Relaxed point defects in Ba2ZrS4 (I4/mmm)

Each is one defect in a periodic cell, named by the atoms that it adds and removes. Nearby atoms may have rearranged, and its site needn't be the most stable one. Unless it was free, the lattice is the bulk crystal's, which may come from another functional.

One S vacancy (Ba16S31Zr8, charge +2), relaxed in r2SCAN+rVV10:
55
Lattice="-9.9186 0 0 0 -9.9186 0 -4.9593 -4.9593 15.7607" pbc="T T T"
Zr -4.958 -9.92 0.049
Zr -9.919 -4.964 0.049
S -7.507 -9.917 0.211
S -2.411 -9.926 0.234
S -9.917 -7.51 0.233
S -9.919 -2.416 0.209
Ba -7.285 -7.294 2.246
Ba -2.634 -7.289 2.24
Ba -7.29 -2.633 2.238
Ba -2.627 -2.636 2.245
S -4.971 -9.909 2.581
S -4.962 -4.96 2.564
S -9.922 -4.948 2.581
S -7.534 -7.531 5.273
S -2.391 -7.522 5.273
S -7.526 -2.388 5.272
S -2.399 -2.396 5.274
Ba -4.963 -9.921 5.652
Ba -9.923 -4.96 5.652
Ba -4.955 -4.956 5.654
Ba -9.919 -9.916 5.773
S -4.961 -7.441 7.796
S -7.442 -4.959 7.793
S -2.477 -4.957 7.806
S -4.96 -2.476 7.803
S -9.92 -12.4 7.917
Zr -7.443 -12.394 7.872
Zr -2.478 -12.393 7.877
S -12.4 -9.917 7.916
S -7.437 -9.918 7.924
S -9.92 -7.437 7.924
Zr -7.444 -7.441 7.874
Zr -2.479 -7.44 7.874
Ba -4.964 -4.96 9.973
Ba -9.922 -9.918 10.078
Ba -4.958 -9.916 10.119
Ba -9.915 -4.956 10.119
S -12.443 -12.436 10.449
S -7.404 -12.443 10.446
S -12.448 -7.398 10.449
S -7.397 -7.39 10.448
S -9.916 -9.916 13.146
S -4.968 -4.952 13.059
S -4.959 -9.928 13.258
S -9.91 -4.963 13.258
Ba -12.374 -12.376 13.507
Ba -7.469 -12.367 13.503
Ba -12.367 -7.471 13.506
Ba -7.465 -7.465 13.507
Zr -4.961 -4.961 15.406
S -9.916 -12.396 15.72
S -12.395 -9.923 15.724
Zr -9.919 -9.92 15.656
S -7.443 -9.921 15.725
S -9.92 -7.443 15.729

One Ba vacancy (Ba15S32Zr8, charge -2), loosely relaxed in r2SCAN+rVV10:
55
Lattice="-9.9186 0 0 0 -9.9186 0 -4.9593 -4.9593 15.7607" pbc="T T T"
Zr -4.958 -4.963 0.005
S -2.476 -4.961 0.019
S -4.957 -2.48 0.019
Zr -9.918 -9.923 0.101
Ba -7.445 -7.453 2.279
Ba -2.47 -7.461 2.278
Ba -7.46 -2.472 2.277
Ba -2.45 -2.457 2.283
S -4.973 -4.972 2.547
S -9.932 -9.933 2.577
S -4.952 -9.909 2.573
S -9.908 -4.946 2.574
S -7.256 -7.277 5.305
S -2.656 -7.251 5.304
S -7.257 -2.65 5.309
S -2.652 -2.668 5.307
Ba -4.967 -9.916 5.657
Ba -9.93 -4.953 5.657
Ba -4.963 -4.96 5.694
S -7.395 -9.92 7.819
S -2.52 -9.917 7.795
S -9.92 -7.397 7.804
Zr -7.453 -7.448 7.803
Zr -2.471 -7.449 7.8
S -9.918 -2.525 7.812
Zr -7.455 -2.465 7.807
Zr -2.471 -2.464 7.808
S -4.958 -12.405 8.006
S -4.961 -7.434 8.011
S -12.406 -4.957 8.019
S -7.432 -4.962 7.997
Ba -9.923 -9.918 10.006
Ba -4.953 -9.919 10.087
Ba -9.91 -4.96 10.088
Ba -4.972 -4.959 10.132
S -12.337 -12.323 10.453
S -7.501 -12.347 10.457
S -12.336 -7.508 10.456
S -7.508 -7.496 10.452
S -9.906 -9.912 13.186
S -4.97 -9.934 13.182
S -9.93 -4.975 13.182
S -4.948 -4.951 13.201
Ba -12.402 -12.405 13.492
Ba -7.435 -12.399 13.489
Ba -12.391 -7.441 13.493
Ba -7.446 -7.446 13.49
Zr -4.957 -9.92 15.747
S -4.958 -7.448 15.726
Zr -9.917 -4.962 15.747
S -7.444 -4.962 15.731
S -9.917 -12.404 15.753
S -4.958 -12.395 15.757
S -12.4 -9.922 15.753
S -12.392 -4.962 15.752

One Ba vacancy (Ba15S32Zr8, charge -1, atomic moments summing to 0.6 μB), relaxed in r2SCAN+rVV10:
55
Lattice="-9.9186 0 0 0 -9.9186 0 -4.9593 -4.9593 15.7607" pbc="T T T"
S -2.477 -4.96 0.024
S -4.957 -2.481 0.028
Zr -9.92 -9.921 0.105
Ba -2.467 -7.467 2.264
Ba -7.448 -7.449 2.264
Ba -7.47 -2.468 2.266
Ba -2.446 -2.448 2.271
S -4.977 -4.988 2.549
S -9.943 -9.94 2.579
S -4.942 -9.903 2.576
S -9.899 -4.943 2.574
S -7.262 -7.278 5.317
S -2.654 -7.243 5.312
S -7.25 -2.657 5.303
S -2.652 -2.671 5.318
Ba -4.969 -9.928 5.658
Ba -9.921 -4.952 5.657
Ba -4.959 -4.96 5.686
S -7.398 -9.919 7.827
S -2.516 -9.918 7.799
Zr -7.454 -7.451 7.826
S -9.919 -7.401 7.814
Zr -2.469 -7.45 7.798
S -9.919 -2.52 7.814
Zr -7.455 -2.462 7.79
Zr -2.468 -2.466 7.824
S -4.958 -12.405 8
S -4.961 -7.433 8.004
S -12.408 -4.958 8.026
S -7.432 -4.961 7.982
Ba -9.922 -9.92 10.009
Ba -4.965 -9.925 10.092
Ba -9.904 -4.943 10.093
Ba -4.984 -4.949 10.13
S -7.489 -12.367 10.445
S -12.34 -7.513 10.441
S -12.34 -12.323 10.453
S -7.497 -7.483 10.453
S -9.901 -9.908 13.174
S -4.974 -9.932 13.178
S -9.942 -4.981 13.179
S -4.945 -4.944 13.197
Ba -12.404 -12.408 13.507
Ba -7.429 -12.4 13.502
Ba -7.449 -7.451 13.507
Ba -12.39 -7.434 13.505
S -9.919 -12.404 15.747
S -12.399 -9.919 15.747
Zr -4.959 -9.92 15.75
S -4.959 -7.446 15.717
S -7.446 -4.962 15.718
S -4.958 -12.394 15.757
Zr -9.917 -9.921 15.753
S -12.394 -4.962 15.758
Zr -9.919 -4.962 15.752

One Zr vacancy (Ba16S32Zr7, charge -4), loosely relaxed in r2SCAN+rVV10:
55
Lattice="-9.9186 0 0 0 -9.9186 0 -4.9593 -4.9593 15.7607" pbc="T T T"
S -9.908 -7.444 0.001
S -4.954 -7.435 0.009
S -7.435 -4.955 0.002
Zr -4.96 -4.961 -0.001
Zr -4.959 -0.002 -0.001
S -2.476 -0.014 0.008
Ba -7.587 -7.59 2.133
Ba -2.304 -7.614 2.132
Ba -7.615 -2.306 2.131
Ba -2.338 -2.343 2.136
S -4.974 -9.924 2.632
S -9.925 -4.956 2.633
S -4.957 -4.946 2.58
S -9.919 -9.918 2.843
S -7.413 -7.418 5.32
S -2.5 -7.421 5.32
S -7.415 -2.505 5.32
S -2.501 -2.505 5.321
Ba -4.961 -9.921 5.606
Ba -9.922 -4.961 5.604
Ba -4.961 -4.958 5.56
Ba -9.921 -9.918 5.727
S -4.959 -12.384 7.879
S -7.425 -9.919 7.881
S -2.495 -9.919 7.881
S -4.959 -7.455 7.877
S -9.918 -7.424 7.88
Zr -7.439 -7.44 7.879
Zr -2.48 -7.44 7.879
S -12.384 -4.96 7.877
S -7.454 -4.961 7.877
S -9.919 -2.495 7.879
Zr -7.439 -2.481 7.878
Zr -2.48 -2.48 7.878
Ba -4.958 -4.962 10.031
Ba -9.918 -9.922 10.199
Ba -4.957 -9.918 10.153
Ba -9.917 -4.958 10.154
S -12.378 -12.376 10.436
S -7.462 -12.375 10.437
S -12.377 -7.459 10.437
S -7.465 -7.463 10.437
S -4.959 -4.964 12.913
S -4.953 -9.924 13.125
S -9.905 -4.954 13.125
S -9.919 -9.934 13.178
Ba -7.267 -12.577 13.628
Ba -12.543 -12.538 13.623
Ba -12.575 -7.267 13.624
Ba -7.296 -7.29 13.623
S -9.927 -7.444 15.75
S -12.403 -14.867 15.75
S -7.444 -9.925 15.755
Zr -4.959 -9.921 15.759
S -4.972 -7.436 15.757

One Zr vacancy (Ba16S32Zr7, charge -3, atomic moments summing to 0.6 μB), loosely relaxed in r2SCAN+rVV10:
55
Lattice="-9.9186 0 0 0 -9.9186 0 -4.9593 -4.9593 15.7607" pbc="T T T"
S -2.46 -9.895 0.009
S -4.977 -7.442 0.017
S -7.441 -4.978 0.012
Zr -4.96 -4.961 -0.001
Zr 0 -4.96 -0.001
S -9.894 -2.461 0.005
Zr -4.96 -0.002 -0.001
Ba -7.598 -7.6 2.165
Ba -2.34 -7.573 2.172
Ba -7.572 -2.341 2.172
Ba -2.339 -2.34 2.165
S -4.976 -9.931 2.609
S -9.93 -4.967 2.609
S -4.946 -4.938 2.566
S -9.92 -9.921 2.797
S -7.416 -7.418 5.316
S -2.502 -7.422 5.318
S -7.415 -2.508 5.319
S -2.499 -2.502 5.317
Ba -4.962 -9.921 5.615
Ba -9.92 -4.962 5.615
Ba -4.961 -4.959 5.57
Ba -9.922 -9.918 5.702
S -4.959 -12.388 7.881
S -7.428 -9.919 7.875
S -2.492 -9.919 7.879
S -4.959 -7.452 7.881
S -9.919 -7.427 7.877
Zr -7.439 -7.44 7.879
Zr -2.48 -7.44 7.879
S -12.387 -4.96 7.879
S -7.451 -4.961 7.883
S -9.919 -2.492 7.876
Zr -7.439 -2.481 7.879
Zr -2.48 -2.48 7.878
Ba -4.958 -9.917 10.142
Ba -9.917 -4.958 10.143
Ba -4.957 -4.961 10.055
Ba -9.917 -9.921 10.188
S -12.379 -12.379 10.44
S -7.462 -12.372 10.439
S -12.376 -7.459 10.44
S -7.463 -7.463 10.442
S -4.958 -4.959 12.961
S -4.948 -9.914 13.149
S -9.903 -4.949 13.149
S -9.929 -9.941 13.191
Ba -12.541 -12.54 13.592
Ba -7.308 -12.54 13.586
Ba -12.539 -7.308 13.587
Ba -7.282 -7.28 13.593
S -7.437 -9.903 15.746
S -9.903 -7.438 15.741
S -12.419 -4.986 15.748
S -4.986 -12.42 15.753

One interstitial S atom (Ba16S33Zr8, charge -2), relaxed in r2SCAN+rVV10:
57
Lattice="-9.9186 0 0 0 -9.9186 0 -4.9593 -4.9593 15.7607" pbc="T T T"
S -7.44 -9.916 0.018
Zr -4.943 -9.918 0.004
Zr -0.02 -9.916 0.004
S -0.012 -7.441 0.02
Zr -9.879 -4.954 0.014
Zr -5.004 -4.96 0.014
S -4.955 -2.473 0.02
S -2.482 -4.958 0.226
Ba -7.451 -7.475 2.201
Ba -7.433 -2.436 2.206
Ba -2.523 -7.468 2.34
Ba -2.446 -2.447 2.34
S -5.507 -4.989 2.43
S -9.376 -4.923 2.427
S -9.924 -9.939 2.578
S -4.961 -9.892 2.578
S -2.478 -4.957 3.939
S -7.423 -7.433 5.299
S -7.453 -2.479 5.302
S -2.509 -7.985 5.448
S -2.455 -1.932 5.448
Ba -4.988 -4.992 5.542
Ba -9.885 -4.925 5.541
Ba -9.881 -9.91 5.679
Ba -5 -9.926 5.679
S -2.48 -4.958 7.651
S -9.912 -12.388 7.919
Zr -2.478 -12.355 7.864
S -7.439 -9.916 7.859
Zr -2.484 -7.48 7.863
S -9.916 -7.432 7.863
Zr -7.441 -7.419 7.872
S -4.969 -7.44 7.92
S -7.443 -4.957 7.949
Zr -7.439 -2.497 7.877
S -4.964 -2.485 7.867
S -12.402 -9.917 8.432
Ba -9.991 -4.961 10.093
Ba -4.891 -4.953 10.094
Ba -9.783 -9.894 10.15
Ba -5.102 -9.936 10.152
S -12.417 -12.663 10.473
S -7.427 -12.355 10.455
S -7.458 -7.474 10.453
S -12.381 -7.173 10.473
S -9.658 -9.888 13.168
S -5.225 -9.94 13.167
S -9.957 -4.978 13.186
S -4.923 -4.935 13.185
Ba -12.424 -12.535 13.483
Ba -7.434 -12.322 13.537
Ba -7.443 -7.51 13.538
Ba -12.372 -7.303 13.485
S -12.4 -9.922 15.208
S -9.923 -12.404 15.711
S -4.951 -7.429 15.71
S -7.44 -4.96 15.688

One interstitial S atom (Ba16S33Zr8, charge -1, atomic moments summing to 0.6 μB), loosely relaxed in r2SCAN+rVV10:
57
Lattice="-9.9186 0 0 0 -9.9186 0 -4.9593 -4.9593 15.7607" pbc="T T T"
S -7.45 -9.92 0.039
Zr -9.888 -4.966 0.032
Zr -4.989 -4.979 0.034
S -9.936 -7.458 0.065
S -2.481 -5.026 0.249
Ba -2.533 -7.679 2.221
Ba -7.439 -7.409 2.194
Ba -7.427 -2.411 2.199
Ba -2.465 -2.577 2.31
S -5.42 -4.881 2.486
S -9.441 -4.813 2.471
S -9.983 -9.974 2.569
S -4.935 -9.968 2.562
S -2.406 -5.394 4.13
S -7.415 -7.397 5.3
S -7.422 -2.435 5.315
S -2.581 -7.775 5.373
S -2.479 -2.074 5.35
Ba -9.742 -4.858 5.586
Ba -5.032 -4.937 5.587
Ba -9.919 -9.89 5.674
Ba -5.003 -9.904 5.672
S -2.473 -4.923 7.699
Zr -2.47 -12.358 7.833
S -9.921 -7.378 7.81
S -9.905 -12.366 7.893
Zr -7.43 -12.362 7.901
S -4.956 -12.367 7.876
S -7.447 -9.88 7.868
Zr -12.405 -7.416 7.91
Zr -7.442 -7.404 7.904
S -4.972 -7.401 7.952
S -7.421 -4.922 7.958
S -12.387 -9.878 8.147
Ba -9.865 -9.887 10.133
Ba -5.014 -9.915 10.132
Ba -9.965 -4.924 10.087
Ba -4.902 -4.903 10.092
S -12.402 -12.468 10.452
S -7.429 -12.35 10.473
S -7.507 -7.427 10.469
S -12.374 -7.274 10.483
S -9.727 -9.927 13.178
S -5.157 -9.948 13.173
S -9.984 -4.954 13.164
S -4.916 -4.91 13.166
Ba -12.414 -12.495 13.501
Ba -7.454 -7.537 13.542
Ba -12.39 -7.37 13.521
Ba -7.439 -12.345 13.555
S -12.399 -9.966 15.348
S -7.448 -5.026 15.644
S -9.915 -7.454 15.731
S -4.97 -7.444 15.675
Zr -9.923 -4.986 15.737
Zr -4.974 -4.981 15.744
S -9.925 -12.428 15.759

One interstitial Ba atom (Ba17S32Zr8, charge +2), relaxed in r2SCAN+rVV10:
57
Lattice="-9.9186 0 0 0 -9.9186 0 -4.9593 -4.9593 15.7607" pbc="T T T"
S -7.44 -9.919 0.04
S -0.016 -7.431 0.022
S -4.943 -2.484 0.02
Zr -9.917 -4.954 0.064
Zr -4.962 -4.959 0.063
S -2.48 -4.959 0.565
Ba -2.494 -7.914 2.076
Ba -2.47 -2.001 2.075
Ba -7.441 -7.458 2.256
Ba -7.439 -2.456 2.255
S -9.938 -9.913 2.513
S -4.944 -9.918 2.513
S -5.251 -4.976 2.681
S -9.628 -4.937 2.681
Ba -2.48 -4.958 3.94
S -2.499 -7.728 5.197
S -2.464 -2.185 5.196
S -7.442 -7.421 5.364
S -7.437 -2.498 5.365
Ba -9.9 -9.916 5.621
Ba -4.982 -9.918 5.622
Ba -5.436 -4.97 5.802
Ba -9.445 -4.947 5.802
S -2.481 -4.957 7.312
S -7.442 -9.917 7.837
Zr -2.484 -7.438 7.814
Zr -2.48 -2.475 7.814
S -9.927 -7.422 7.858
S -4.963 -7.424 7.892
S -9.918 -2.493 7.89
S -4.955 -2.494 7.859
Zr -7.438 -12.358 8.005
S -12.4 -9.917 7.968
Zr -7.444 -7.475 8.006
S -7.441 -4.957 8.156
Ba -9.905 -9.916 10.135
Ba -4.978 -9.917 10.134
Ba -10.018 -4.969 10.104
Ba -4.864 -4.943 10.104
S -12.401 -12.55 10.379
S -12.4 -7.279 10.378
S -7.424 -12.264 10.503
S -7.459 -7.568 10.503
S -10.05 -4.978 13.136
S -4.829 -4.938 13.137
S -9.763 -9.916 13.261
S -5.115 -9.919 13.26
Ba -12.401 -12.41 13.504
Ba -7.426 -12.298 13.535
Ba -7.453 -7.533 13.535
Ba -12.4 -7.421 13.504
S -7.44 -4.956 15.481
Zr -9.957 -4.96 15.632
Zr -4.923 -4.954 15.634
S -9.908 -12.398 15.746
S -12.399 -9.915 15.671
S -4.977 -7.435 15.747

One interstitial Zr atom (Ba16S32Zr9, charge +4), loosely relaxed in r2SCAN+rVV10:
57
Lattice="-9.9186 0 0 0 -9.9186 0 -4.9593 -4.9593 15.7607" pbc="T T T"
S -0.012 -7.422 0.037
S -4.933 -2.497 0.026
S -7.434 -9.927 0.065
S -7.438 -4.959 0.122
S -2.48 -4.965 0.658
Ba -2.499 -7.955 2.021
Ba -2.444 -1.967 2.013
Ba -7.417 -7.502 2.242
Ba -7.453 -2.423 2.242
S -9.961 -9.922 2.498
S -4.907 -9.92 2.499
S -4.942 -5.039 2.709
S -9.953 -4.852 2.711
Zr -2.489 -4.955 3.437
S -2.444 -6.817 4.966
S -2.531 -3.091 4.968
S -7.453 -7.448 5.321
S -7.426 -2.474 5.323
Ba -9.705 -9.904 5.585
Ba -5.175 -9.938 5.585
Ba -9.684 -4.958 5.804
Ba -5.2 -4.957 5.808
S -2.482 -9.917 7.284
S -9.95 -12.357 7.777
S -4.94 -12.365 7.832
S -9.947 -7.472 7.825
S -4.935 -7.481 7.781
Zr -7.446 -12.379 7.911
S -7.442 -9.919 7.938
Zr -7.442 -7.457 7.908
S -12.402 -4.958 8.024
S -7.444 -4.96 7.971
Zr -12.401 -12.353 8.05
Zr -12.403 -7.48 8.051
Ba -9.847 -9.922 10.112
Ba -5.038 -9.912 10.115
Ba -5.029 -4.965 10.084
Ba -9.859 -4.949 10.083
S -7.465 -12.423 10.444
S -12.384 -12.078 10.442
S -12.418 -7.755 10.442
S -7.423 -7.415 10.443
S -10.129 -5.012 13.104
S -4.738 -4.898 13.102
S -9.723 -9.918 13.26
S -5.159 -9.932 13.262
Ba -12.395 -12.398 13.547
Ba -7.414 -12.345 13.476
Ba -7.463 -7.494 13.475
Ba -12.394 -7.435 13.547
S -7.434 -4.959 15.392
Zr -9.96 -4.972 15.583
Zr -4.909 -4.945 15.58
S -9.896 -12.406 15.714
Zr -9.901 -9.926 15.738
Zr -4.976 -9.91 15.739
S -4.98 -7.432 15.699

S in place of one Ba atom (Ba15S33Zr8, charge +2), relaxed in r2SCAN+rVV10:
56
Lattice="-9.9186 0 0 0 -9.9186 0 -4.9593 -4.9593 15.7607" pbc="T T T"
S -7.429 -4.976 0.015
Zr -9.913 -4.948 0.012
Zr -4.953 -0.012 0.027
S -7.491 -9.923 0.094
S -9.912 -7.481 0.058
S -4.949 -2.495 0.076
S -9.903 -2.409 0.139
S -2.415 -9.938 0.171
Ba -7.409 -7.414 2.199
Ba -2.495 -7.392 2.195
Ba -2.509 -2.551 2.262
Ba -7.384 -2.532 2.255
S -4.997 -9.822 2.593
S -4.95 -5.081 2.587
S -9.935 -4.951 2.562
S -9.932 -9.483 3.257
S -9.93 -8.817 5.177
S -8.223 -7.59 5.319
S -1.714 -7.582 5.318
S -7.286 -2.605 5.282
S -2.633 -2.606 5.287
Ba -9.928 -4.727 5.622
Ba -4.964 -10.196 5.656
Ba -4.96 -4.742 5.652
S -4.965 -7.448 7.252
S -2.542 -9.94 7.84
S -7.462 -5.043 7.762
S -2.459 -5.039 7.789
S -9.921 -2.463 7.785
Zr -7.463 -2.495 7.813
Zr -2.464 -2.493 7.823
S -7.372 -9.945 7.865
S -4.961 -2.532 7.984
Zr -12.413 -7.506 8.085
Zr -7.444 -7.509 8.083
S -9.925 -7.474 8.345
Ba -4.973 -4.975 9.944
Ba -9.922 -10.139 10.045
Ba -4.958 -10.051 10.119
Ba -9.913 -4.816 10.1
S -12.343 -12.481 10.434
S -7.498 -12.484 10.427
S -12.802 -7.475 10.484
S -7.058 -7.471 10.481
S -5.01 -4.942 13.017
S -9.926 -9.87 13.158
S -4.94 -9.92 13.233
S -9.888 -5.059 13.23
Ba -7.477 -12.351 13.492
Ba -12.351 -12.345 13.5
Ba -7.482 -7.499 13.548
Ba -12.335 -7.519 13.55
Zr -4.964 -4.941 15.361
S -9.9 -12.416 15.684
Zr -9.914 -9.937 15.746
S -7.436 -9.925 15.744

S in place of one Ba atom (Ba15S33Zr8, charge -2), loosely relaxed in r2SCAN+rVV10:
56
Lattice="-9.9186 0 0 0 -9.9186 0 -4.9593 -4.9593 15.7607" pbc="T T T"
Zr -4.922 -9.897 0.035
Zr -9.909 -4.991 0.021
Zr -4.934 -4.94 0.072
S -2.47 -4.876 0.079
S -2.416 -0.088 0.111
S -4.791 -7.42 0.199
S -9.866 -2.482 0.278
Ba -7.272 -7.317 2.311
Ba -2.62 -2.532 2.337
Ba -7.416 -2.396 2.296
S -9.398 -9.641 2.431
Ba -2.198 -7.692 2.403
S -4.991 -10.018 2.588
S -9.845 -5.22 2.579
S -5.08 -4.778 2.587
S -10.81 -10.3 3.798
S -7.152 -7.361 5.329
S -2.738 -7.092 5.343
S -7.275 -2.581 5.318
S -2.711 -2.803 5.371
Ba -5.003 -9.907 5.696
Ba -10.014 -4.91 5.698
Ba -5.023 -4.941 5.763
S -2.532 -9.905 7.734
S -9.937 -7.411 7.737
Zr -7.494 -12.363 7.805
Zr -2.511 -12.378 7.847
Zr -7.481 -7.447 7.815
Zr -2.491 -7.429 7.82
S -7.486 -4.95 7.909
S -9.951 -2.501 7.873
S -4.994 -12.391 8.023
S -7.396 -9.911 7.955
S -4.976 -7.417 8.097
S -12.433 -4.946 8.175
Ba -9.948 -9.896 10.003
Ba -4.915 -9.907 10.103
Ba -9.89 -4.988 10.091
Ba -5.085 -4.927 10.074
S -7.472 -12.436 10.492
S -12.399 -12.224 10.504
S -12.24 -7.588 10.481
S -7.584 -7.395 10.482
S -4.915 -5.277 13.119
S -9.875 -9.995 13.207
S -5.009 -9.691 13.212
S -9.841 -4.811 13.228
Ba -12.252 -12.333 13.514
Ba -7.562 -12.31 13.512
Ba -12.412 -7.515 13.498
Ba -7.447 -7.472 13.519
S -5.041 -12.406 15.439
S -9.997 -7.413 15.644
Zr -4.914 -5 15.577
S -12.366 -14.719 15.702
S -12.387 -9.977 15.715

S in place of one Ba atom (Ba15S33Zr8, charge -1, atomic moments summing to 0.6 μB), loosely relaxed in r2SCAN+rVV10:
56
Lattice="-9.9186 0 0 0 -9.9186 0 -4.9593 -4.9593 15.7607" pbc="T T T"
S -7.479 -9.852 0
Zr -4.972 -9.906 0.035
Zr -9.921 -4.955 0.029
S -7.44 -4.96 0.03
S -4.926 -7.428 0.135
S -2.463 -9.924 0.185
S -9.92 -2.458 0.298
Ba -2.465 -7.403 2.309
Ba -7.341 -7.331 2.325
Ba -7.345 -2.49 2.294
Ba -2.627 -2.496 2.309
S -5.06 -10.035 2.586
S -9.507 -9.728 2.583
S -9.925 -5.194 2.579
S -4.942 -4.856 2.562
S -10.939 -9.966 3.986
S -7.118 -7.26 5.332
S -2.767 -7.287 5.328
S -7.379 -2.756 5.302
S -2.528 -2.708 5.323
Ba -4.93 -9.838 5.692
Ba -9.899 -4.923 5.7
Ba -4.948 -4.94 5.741
S -9.903 -7.418 7.693
S -7.394 -9.925 7.784
S -2.49 -9.914 7.846
Zr -7.433 -7.445 7.827
Zr -7.443 -2.458 7.794
Zr -12.363 -12.372 7.852
S -4.942 -12.374 7.858
Zr -12.363 -7.441 7.858
S -12.384 -4.956 7.982
S -7.409 -4.962 8.048
S -9.901 -2.541 7.989
S -4.938 -7.425 8.145
Ba -9.886 -9.887 9.982
Ba -4.982 -9.96 10.087
Ba -9.898 -5.043 10.085
Ba -4.931 -4.854 10.05
S -12.482 -12.382 10.498
S -7.333 -12.336 10.482
S -7.61 -7.551 10.472
S -12.19 -7.479 10.483
S -5.026 -5.239 13.133
S -9.932 -10.029 13.181
S -4.936 -9.735 13.231
S -9.871 -4.839 13.24
Ba -12.308 -12.32 13.518
Ba -7.546 -12.347 13.499
Ba -12.416 -7.498 13.497
Ba -7.466 -7.487 13.491
S -5.005 -12.413 15.566
S -9.957 -7.427 15.643
Zr -4.986 -4.978 15.557
Zr -9.917 -9.906 15.756
S -7.443 -9.877 15.756

S in place of one Zr atom (Ba16S33Zr7, charge -2), loosely relaxed in r2SCAN+rVV10:
56
Lattice="-9.9186 0 0 0 -9.9186 0 -4.9593 -4.9593 15.7607" pbc="T T T"
Zr -5.042 -9.881 0.033
S -9.845 -2.506 0.022
S -7.417 -4.916 0.086
S -2.209 -9.981 0.344
S -0.495 -9.532 1.489
Ba -7.405 -7.382 2.077
Ba -7.342 -2.492 2.094
Ba -2.642 -7.266 2.152
Ba -2.518 -2.729 2.179
S -4.929 -4.98 2.525
S -5.062 -9.828 2.607
S -10.133 -5.09 2.572
S -9.971 -0.973 3.01
S -2.514 -7.634 5.282
S -7.471 -7.294 5.253
S -7.393 -2.647 5.282
S -2.632 -2.355 5.313
Ba -4.931 -9.925 5.615
Ba -9.862 -4.928 5.582
Ba -5.038 -4.945 5.571
Ba -10.098 -9.865 5.799
S -2.512 -4.96 7.614
S -7.488 -9.909 7.66
S -9.936 -7.369 7.825
Zr -7.46 -7.431 7.844
S -9.939 -2.494 7.806
S -4.988 -12.353 7.929
S -4.981 -7.461 7.856
Zr -2.497 -7.419 7.876
Zr -7.457 -2.474 7.857
Zr -2.501 -2.486 7.864
S -7.438 -4.953 8.02
S -12.418 -9.914 8.083
Ba -4.862 -4.969 10.023
Ba -9.887 -9.901 10.098
Ba -5.083 -9.901 10.101
Ba -9.909 -4.958 10.159
S -12.328 -12.614 10.405
S -7.529 -12.21 10.429
S -7.496 -7.61 10.41
S -12.343 -7.25 10.405
S -4.952 -4.99 12.906
S -4.822 -9.899 13.079
S -10.283 -9.824 13.082
S -9.548 -4.978 13.231
Ba -12.504 -12.472 13.528
Ba -7.107 -12.653 13.556
Ba -12.579 -7.311 13.566
Ba -7.119 -7.248 13.556
S -7.464 -9.962 15.462
Zr -9.952 -9.88 15.52
S -9.837 -12.378 15.606
S -14.734 -12.347 15.645
Zr -4.982 -9.886 15.701
S -9.749 -7.405 15.701
S -12.36 -4.959 15.731

S in place of one Zr atom (Ba16S33Zr7, charge -1, atomic moments summing to 0.7 μB), loosely relaxed in r2SCAN+rVV10:
56
Lattice="-9.9186 0 0 0 -9.9186 0 -4.9593 -4.9593 15.7607" pbc="T T T"
Zr -5.097 -9.888 0.007
S -9.859 -2.515 0.023
S -7.419 -4.938 0.063
S -2.107 -9.981 0.347
S -0.594 -9.431 1.597
Ba -7.38 -7.359 2.093
Ba -7.293 -2.545 2.094
Ba -2.712 -7.17 2.194
Ba -2.557 -2.737 2.191
S -4.966 -4.96 2.529
S -4.964 -9.852 2.561
S -10.129 -5.071 2.573
S -9.935 -0.962 2.911
S -7.475 -7.332 5.241
S -2.49 -7.616 5.278
S -7.426 -2.617 5.259
S -2.569 -2.343 5.299
Ba -4.911 -9.917 5.61
Ba -9.873 -4.935 5.595
Ba -5.048 -4.937 5.591
Ba -10.066 -9.868 5.78
S -2.511 -4.957 7.63
S -7.47 -9.912 7.672
S -4.974 -7.455 7.844
S -9.93 -7.385 7.839
Zr -7.452 -7.435 7.842
S -9.933 -2.489 7.83
Zr -7.453 -2.474 7.844
S -4.98 -12.363 7.884
Zr -2.493 -7.418 7.886
Zr -2.495 -2.487 7.871
S -7.441 -4.956 7.989
S -12.41 -9.911 8.065
Ba -4.894 -4.965 10.039
Ba -9.87 -9.905 10.083
Ba -5.057 -9.916 10.1
Ba -9.908 -4.956 10.155
S -12.361 -12.603 10.413
S -7.493 -12.237 10.42
S -7.469 -7.6 10.408
S -12.362 -7.239 10.416
S -4.991 -4.997 12.965
S -4.844 -9.929 13.106
S -10.263 -9.839 13.07
S -9.527 -4.979 13.244
Ba -7.148 -12.609 13.537
Ba -12.522 -12.465 13.526
Ba -7.152 -7.305 13.526
Ba -12.587 -7.344 13.553
S -7.468 -9.957 15.49
Zr -9.951 -9.886 15.49
S -9.827 -12.388 15.612
S -14.761 -12.379 15.672
Zr -4.978 -9.893 15.734
S -9.747 -7.404 15.687
S -12.404 -4.966 15.744
